Relaxed surfaces of Cs2Pd3Se4 (Fmmm)

Miller indices refer to the conventional cell with roughly a = 6.6 Å, b = 11.2 Å, c = 14.6 Å. A slab's termination, or an adsorbate's site, needn't be the most stable one. Unless it was free, the lattice is the bulk crystal's, which may come from another functional.

A (001) slab (4 Cs, 6 Pd and 8 Se atoms), relaxed in r2SCAN+rVV10:
18
Lattice="6.4321 0 0 -3.1589 5.603 0 0 0 27.7619" pbc="T T F"
Cs 0 0 8.139
Se 3.247 1.861 8.71
Se 0.027 3.742 8.71
Pd 3.216 0 10.333
Pd -1.579 2.801 10.333
Pd 1.637 2.801 10.331
Se 3.241 1.864 11.957
Se 0.032 3.739 11.957
Cs 0 0 12.535
Cs 1.637 2.801 15.227
Se 4.828 0.937 15.805
Se -1.555 4.666 15.805
Pd 0 0 17.431
Pd 3.216 0 17.429
Pd -1.579 2.801 17.429
Se 4.822 0.941 19.051
Se -1.549 4.662 19.051
Cs 1.637 2.801 19.623
